Relaxed crystal structures

KLi(N3)2 (I222), relaxed in r2SCAN:
{"group": "I222", "cell": {"a": 6.374, "b": 5.054, "c": 7.359}, "sites": [["Li", "2a", 0, 0, 0], ["K", "2c", 0, 0, 0.5], ["N", "4j", 0, 0.5, 0.1871], ["N", "8k", 0.0977, 0.3031, 0.1861]]}

NaLi(N3)2 (P-4), relaxed in r2SCAN:
{"group": "P-4", "cell": {"a": 5.445, "c": 3.622}, "sites": [["Li", "1a", 0, 0, 0], ["Na", "1d", 0.5, 0.5, 0.5], ["N", "2g", 0, 0.5, 0.1922], ["N", "4h", 0.1402, 0.3364, 0.1915]]}

Na5TiN3 (P-62m), relaxed in r2SCAN:
{"group": "P-62m", "cell": {"a": 6.514, "c": 3.933}, "sites": [["Ti", "1a", 0, 0, 0], ["N", "3f", 0.2876, 0, 0], ["Na", "2c", "1/3", "2/3", 0], ["Na", "3g", 0.6594, 0, 0.5]]}

Li6AsN (R-3m), relaxed in PBEsol:
{"group": "R-3m", "cell": {"a": 5.239, "c": 15.157}, "sites": [["N", "3a", 0, 0, 0], ["As", "3b", 0, 0, 0.5], ["Li", "18h", 0.8427, 0.1573, 0.0764]]}

LiN (R-3m), relaxed in r2SCAN:
{"group": "R-3m", "cell": {"a": 3.516, "c": 24.752}, "sites": [["N", "3a", 0, 0, 0], ["N", "3b", 0, 0, 0.5], ["N", "6c", 0, 0, 0.4524], ["Li", "6c", 0, 0, 0.0769], ["Li", "6c", 0, 0, 0.3453]]}

NaLi(N3)2 (P3m1), relaxed in r2SCAN:
{"group": "P3m1", "cell": {"a": 3.523, "c": 10.288}, "sites": [["Na", "1a", 0, 0, 0], ["N", "1b", "1/3", "2/3", 0.1205], ["N", "1b", "1/3", "2/3", 0.2355], ["N", "1b", "1/3", "2/3", 0.3477], ["Li", "1b", "1/3", "2/3", 0.5304], ["N", "1c", "2/3", "1/3", 0.6189], ["N", "1c", "2/3", "1/3", 0.7344], ["N", "1c", "2/3", "1/3", 0.8474]]}

Li4BN2(N3) (R-3m), relaxed in r2SCAN:
{"group": "R-3m", "cell": {"a": 3.536, "c": 32.266}, "sites": [["B", "3a", 0, 0, 0], ["N", "6c", 0, 0, 0.0413], ["N", "3b", 0, 0, 0.5], ["N", "6c", 0, 0, 0.4635], ["Li", "6c", 0, 0, 0.0978], ["Li", "6c", 0, 0, 0.3737]]}
